Relaxed point defects in SnSe2 (P42/nmc)

Each is one defect in a periodic cell, named by the atoms that it adds and removes. Nearby atoms may have rearranged, and its site needn't be the most stable one. Unless it was free, the lattice is the bulk crystal's, which may come from another functional.

One Se vacancy (Se31Sn16, charge -2), relaxed in r2SCAN+rVV10:
47
Lattice="7.854 7.854 0 -7.854 7.854 0 0 0 11.4135" pbc="T T T"
Sn 0 7.815 0.058
Sn 0.003 11.808 0.071
Sn 0.005 3.649 0.271
Sn -0.005 0.278 0.358
Se -4.208 9.83 1.533
Se 4.154 9.829 1.543
Se -3.968 5.898 1.57
Se 3.883 5.897 1.566
Se -0.045 5.951 1.699
Se -0.036 9.805 1.66
Se -0.052 13.646 1.737
Se -1.888 3.912 4.047
Se -5.823 7.877 4.046
Se -1.868 7.861 4.045
Se 5.972 7.87 4.036
Se -1.862 11.766 4.038
Se 2.057 11.757 4.047
Se 2.033 3.904 4.05
Se 2.054 7.87 4.05
Sn 1.913 1.962 5.717
Sn -1.967 5.89 5.665
Sn 1.952 5.894 5.666
Sn -2.024 9.817 5.69
Sn 1.936 9.816 5.706
Sn 5.84 9.814 5.703
Sn -1.963 13.744 5.654
Sn 1.949 13.738 5.658
Se -0.059 1.962 7.342
Se -3.938 5.869 7.29
Se -0.01 5.873 7.312
Se 3.927 5.904 7.289
Se -3.979 9.817 7.345
Se -0.047 9.814 7.324
Se -0.009 13.764 7.306
Se 3.881 9.812 7.354
Se -1.859 4.055 9.758
Se 1.87 4.071 9.76
Se -6.02 7.748 9.809
Se 6.022 7.766 9.794
Se -1.942 7.907 9.8
Se 1.96 7.921 9.806
Se 1.953 11.733 9.806
Se -1.932 11.752 9.803
Sn -3.836 3.957 11.309
Sn 3.843 3.956 11.303
Sn -4.015 7.844 11.312
Sn 4.022 7.844 11.314

One Se vacancy (Se31Sn16, charge -1, atomic moments summing to 0.7 μB), relaxed in r2SCAN+rVV10:
47
Lattice="7.854 7.854 0 -7.854 7.854 0 0 0 11.4135" pbc="T T T"
Sn 0.001 7.789 0.051
Sn 0.006 11.84 0.061
Sn 0.004 0.308 0.213
Sn 0.011 3.62 0.174
Se -3.988 5.898 1.603
Se 3.86 5.899 1.602
Se -4.191 9.83 1.574
Se -0.051 9.81 1.645
Se 4.126 9.828 1.579
Se -0.066 5.84 1.661
Se -0.068 13.777 1.683
Se -5.827 7.876 4.049
Se -1.875 7.856 4.037
Se 2.042 7.861 4.041
Se -1.874 11.775 4.033
Se 2.047 11.77 4.036
Se -1.891 3.907 4.058
Se 2.028 3.907 4.054
Se 5.963 7.877 4.053
Sn 1.918 1.963 5.715
Sn -1.96 5.891 5.665
Sn 1.965 5.896 5.67
Sn -2.011 9.816 5.677
Sn 1.925 9.817 5.686
Sn 5.837 9.817 5.719
Sn -1.956 13.744 5.658
Sn 1.964 13.738 5.661
Se -0.051 1.96 7.346
Se -3.925 5.865 7.298
Se -0.003 5.886 7.308
Se 3.938 5.914 7.297
Se -3.963 9.818 7.331
Se -0.047 9.816 7.318
Se 3.86 9.817 7.346
Se 0.001 13.748 7.301
Se -1.873 3.997 9.775
Se 1.897 4.005 9.785
Se -5.974 7.791 9.807
Se 5.988 7.804 9.795
Se -1.947 7.884 9.802
Se 1.967 7.895 9.811
Se -1.937 11.765 9.806
Se 1.967 11.754 9.814
Sn -3.854 3.955 11.356
Sn 3.876 3.951 11.352
Sn -3.983 7.85 11.357
Sn 3.998 7.846 11.358

One Sn vacancy (Se32Sn15, charge -4), relaxed in r2SCAN+rVV10:
47
Lattice="7.854 7.854 0 -7.854 7.854 0 0 0 11.4135" pbc="T T T"
Sn 3.915 3.926 0.01
Sn 3.915 11.782 0.01
Sn -0.02 3.763 0.203
Sn -0.02 11.948 0.202
Se 3.823 5.946 1.548
Se 3.824 9.762 1.548
Se -3.955 5.925 1.587
Se -0.048 5.938 1.609
Se -3.954 9.782 1.587
Se -0.048 9.773 1.608
Se -0.133 1.94 1.8
Se -0.135 13.771 1.799
Se -1.654 3.913 3.99
Se 5.969 7.856 3.981
Se -1.653 11.799 3.99
Se 2.168 3.932 4.055
Se -5.869 7.856 4.065
Se -1.931 7.856 4.125
Se 2.009 7.856 4.093
Se 2.169 11.781 4.058
Sn 5.878 5.894 5.62
Sn 5.879 9.817 5.619
Sn 1.939 1.971 5.706
Sn -2.049 5.832 5.692
Sn 1.949 5.869 5.708
Sn 1.95 9.843 5.709
Sn -2.048 9.881 5.691
Sn 1.937 13.743 5.709
Se -0.057 1.928 7.314
Se -0.035 5.899 7.312
Se 3.937 5.909 7.307
Se -0.035 9.814 7.312
Se 3.938 9.805 7.307
Se -0.059 13.785 7.316
Se -3.992 5.961 7.384
Se -3.992 9.754 7.382
Se 6.081 7.854 9.722
Se -6.088 7.854 9.819
Se -1.987 7.854 9.788
Se 1.994 7.855 9.752
Se 1.899 3.946 9.868
Se -1.926 3.957 9.861
Se -1.926 11.751 9.861
Se 1.899 11.761 9.868
Sn 4.166 7.854 11.206
Sn -4.148 7.853 11.261
Sn 0.013 7.855 11.356

One Sn vacancy (Se32Sn15, charge -3, atomic moments summing to 0.6 μB), relaxed in r2SCAN+rVV10:
47
Lattice="7.854 7.854 0 -7.854 7.854 0 0 0 11.4135" pbc="T T T"
Sn 3.904 3.929 0.014
Sn 3.904 11.78 0.013
Sn -0.02 3.758 0.183
Sn -0.02 11.953 0.182
Se -3.952 5.922 1.585
Se -0.068 5.926 1.592
Se 3.797 5.925 1.587
Se -3.952 9.788 1.586
Se -0.068 9.785 1.59
Se 3.797 9.785 1.588
Se -0.132 1.922 1.79
Se -0.133 13.789 1.788
Se -1.7 3.929 3.986
Se -5.864 7.856 4.041
Se 5.955 7.856 3.969
Se -1.699 11.782 3.986
Se 2.148 3.938 4.054
Se -1.916 7.855 4.102
Se 2.007 7.856 4.094
Se 2.148 11.774 4.055
Sn 5.882 5.892 5.604
Sn 5.883 9.819 5.604
Sn 1.952 1.963 5.686
Sn -2.029 5.849 5.686
Sn 1.951 5.875 5.712
Sn 1.951 9.836 5.713
Sn -2.03 9.862 5.685
Sn 1.951 13.749 5.687
Se -0.043 1.947 7.286
Se -0.033 5.897 7.317
Se 3.953 5.902 7.301
Se -0.033 9.816 7.316
Se 3.954 9.811 7.301
Se -0.044 13.765 7.286
Se -3.977 5.957 7.36
Se -3.977 9.756 7.359
Se -1.942 3.86 9.843
Se -6.048 7.855 9.799
Se -1.987 7.855 9.781
Se 2.011 7.855 9.756
Se -1.943 11.85 9.843
Se 1.899 3.935 9.855
Se 1.9 11.774 9.855
Se 6.173 7.855 9.973
Sn -4.131 7.855 11.274
Sn 0.013 7.855 11.348
Sn 4.1 7.855 11.302

One interstitial Se atom (Se33Sn16, charge -2), loosely relaxed in r2SCAN+rVV10:
49
Lattice="7.854 7.854 0 -7.854 7.854 0 0 0 11.4135" pbc="T T T"
Sn -3.493 3.808 0.13
Sn -3.643 11.745 0.066
Sn -4.295 7.86 0.185
Se -1.382 2.475 1.294
Se -6.255 9.205 1.376
Se 3.878 5.878 1.62
Se 0.024 5.973 1.579
Se 0.012 9.823 1.578
Se -0.097 13.639 1.569
Se -3.947 5.806 1.707
Se 3.439 9.672 1.662
Se -3.375 9.916 1.783
Se 2.066 3.838 4.037
Se -1.829 3.982 4.09
Se -5.827 7.698 4.1
Se -1.88 7.846 4.115
Se 2.026 7.774 4.09
Se 5.986 7.876 4.07
Se -1.87 11.802 4.063
Se 2.041 11.715 4.151
Sn -1.98 1.992 5.687
Sn 2.033 5.792 5.694
Sn -5.921 9.719 5.659
Sn 1.938 9.731 5.737
Sn -1.996 9.843 5.698
Sn -1.861 13.754 5.712
Sn -5.795 5.817 5.824
Sn -1.904 5.889 5.774
Se -0.012 1.96 7.317
Se 3.988 5.85 7.324
Se -3.973 9.743 7.314
Se 3.921 9.743 7.341
Se -3.827 5.754 7.44
Se 0.097 5.913 7.361
Se -0.049 9.819 7.355
Se 0.04 13.767 7.409
Se -1.791 4.212 9.586
Se -5.98 7.493 9.615
Se 1.81 7.722 9.719
Se -1.759 11.805 9.743
Se 2.225 3.761 9.849
Se 5.753 7.859 9.793
Se 2.303 11.625 9.845
Se -2.255 7.97 9.922
Sn 0.125 3.998 11.333
Sn 0.253 11.755 11.339
Sn 3.75 7.814 11.389
Sn -0.167 7.893 11.359
Sn -0.028 15.674 11.368

One interstitial Sn atom (Se32Sn17, charge +4), loosely relaxed in r2SCAN+rVV10:
49
Lattice="7.854 7.854 0 -7.854 7.854 0 0 0 11.4135" pbc="T T T"
Sn 3.889 3.965 0.01
Sn 3.889 11.745 0.009
Sn 0.041 7.853 0.072
Sn 3.885 7.854 0.06
Se -0.308 1.843 1.464
Se -3.883 6.03 1.55
Se -3.89 9.679 1.549
Se -0.314 13.862 1.463
Se -0.119 5.875 1.71
Se 3.889 5.869 1.708
Se -0.12 9.83 1.709
Se 3.886 9.841 1.705
Sn -6.079 7.847 2.243
Se 1.999 7.856 3.869
Se 6.107 7.853 4.039
Se 1.969 3.84 4.062
Se -1.941 3.944 4.052
Se -1.816 7.852 4.142
Se -1.942 11.764 4.051
Se 1.969 11.874 4.062
Se -5.248 7.857 4.688
Sn 1.918 5.932 5.558
Sn 1.908 9.78 5.556
Sn 5.853 5.881 5.657
Sn 5.847 9.825 5.656
Sn -1.969 9.851 5.749
Sn -1.964 5.855 5.752
Sn 1.902 2.191 5.991
Sn 1.912 13.52 5.995
Se 3.844 5.948 7.236
Se 3.835 9.751 7.231
Se 0.054 5.869 7.303
Se 0.046 9.839 7.302
Se -0.155 1.972 7.439
Se -0.149 13.736 7.439
Se -3.875 5.741 7.49
Se -3.885 9.958 7.482
Se -5.863 7.851 9.605
Se -1.745 7.851 9.637
Se 5.644 7.851 9.59
Se 1.948 3.92 9.795
Se -2.001 3.971 9.792
Se 1.961 7.852 9.83
Se -2.004 11.734 9.791
Se 1.948 11.783 9.793
Sn 7.697 7.854 11.006
Sn -3.779 7.855 11.101
Sn -0.024 3.999 11.398
Sn -0.026 11.706 11.396

One interstitial Sn atom (Se32Sn17, charge +2), relaxed in r2SCAN+rVV10:
49
Lattice="7.854 7.854 0 -7.854 7.854 0 0 0 11.4135" pbc="T T T"
Sn 0.043 7.863 0.015
Sn 3.88 7.853 0.027
Se -0.248 1.937 1.412
Se -0.235 13.785 1.416
Se -3.888 5.973 1.487
Se -3.877 9.734 1.485
Se -0.094 5.897 1.638
Se -0.092 9.827 1.641
Se 3.84 5.868 1.65
Se 3.841 9.837 1.651
Sn -6.055 7.887 2.313
Se 2.102 7.864 3.896
Se 1.987 3.817 4.114
Se -1.916 3.95 4.055
Se -1.798 7.857 4.128
Se 6.231 7.857 4.057
Se -1.921 11.763 4.058
Se 1.987 11.918 4.097
Se -5.242 7.875 4.841
Sn 1.941 5.935 5.572
Sn 1.952 9.803 5.561
Sn -1.974 1.976 5.665
Sn -1.964 5.872 5.747
Sn 5.869 5.885 5.664
Sn -1.955 9.841 5.75
Sn 1.935 2.202 6.079
Sn 1.926 13.538 6.059
Se 3.863 5.961 7.234
Se 3.869 9.762 7.227
Se 0.055 5.905 7.296
Se 0.071 9.821 7.29
Se -0.162 1.995 7.482
Se -3.84 5.722 7.522
Se -3.826 10 7.532
Se -0.165 13.724 7.471
Se -5.866 7.864 9.604
Se -1.766 7.853 9.619
Se 5.694 7.851 9.617
Se -2.016 3.975 9.721
Se 1.942 3.961 9.723
Se -2.013 11.733 9.718
Se 1.942 11.756 9.724
Se 1.975 7.858 9.774
Sn -3.795 7.847 11.111
Sn 7.732 7.854 11.075
Sn -0.045 4.028 11.324
Sn -0.045 11.698 11.327
Sn 3.882 3.976 11.357
Sn 3.879 11.733 11.361

Sn in place of one Se atom (Se31Sn17, charge -1, atomic moments summing to 0.6 μB), loosely relaxed in r2SCAN+rVV10:
48
Lattice="7.854 7.854 0 -7.854 7.854 0 0 0 11.4135" pbc="T T T"
Sn 0.038 3.899 0.006
Sn -7.816 7.89 0.006
Sn 0.029 7.884 0.008
Sn 0.029 11.757 0.009
Se -3.991 5.898 1.627
Se 3.863 5.89 1.625
Se -0.061 5.959 1.592
Se -4.458 9.821 1.554
Se 4.523 9.822 1.556
Se -0.063 13.684 1.591
Se 0 9.82 1.659
Sn -0.17 1.967 2.146
Se -1.918 3.931 4.078
Se 2.034 3.934 4.056
Se -5.82 7.854 4.057
Se -1.935 7.879 4.062
Se 2.053 7.873 4.075
Se 5.934 7.858 4.076
Se -1.934 11.763 4.063
Se 2.052 11.771 4.076
Sn -1.967 1.967 5.715
Sn -2.052 5.927 5.708
Sn 1.878 5.912 5.697
Sn 5.8 5.863 5.707
Sn -5.874 9.822 5.701
Sn -1.967 9.821 5.701
Sn 1.971 9.821 5.716
Sn 1.877 13.731 5.699
Se 0.012 1.969 7.33
Se -4.028 5.939 7.346
Se -0.072 5.946 7.343
Se 3.825 5.855 7.347
Se -3.928 9.822 7.343
Se 0.003 9.822 7.343
Se -0.074 13.696 7.344
Se 3.934 9.822 7.352
Se -1.898 4.064 9.7
Se 1.962 4.104 9.689
Se -5.893 7.684 9.689
Se 5.957 7.722 9.7
Se -1.958 7.942 9.808
Se 2.011 7.938 9.808
Se -1.957 11.701 9.808
Se 2.011 11.705 9.809
Sn -3.811 3.969 11.367
Sn 3.868 3.959 11.369
Sn -3.986 7.828 11.369
Sn 4.043 7.82 11.367
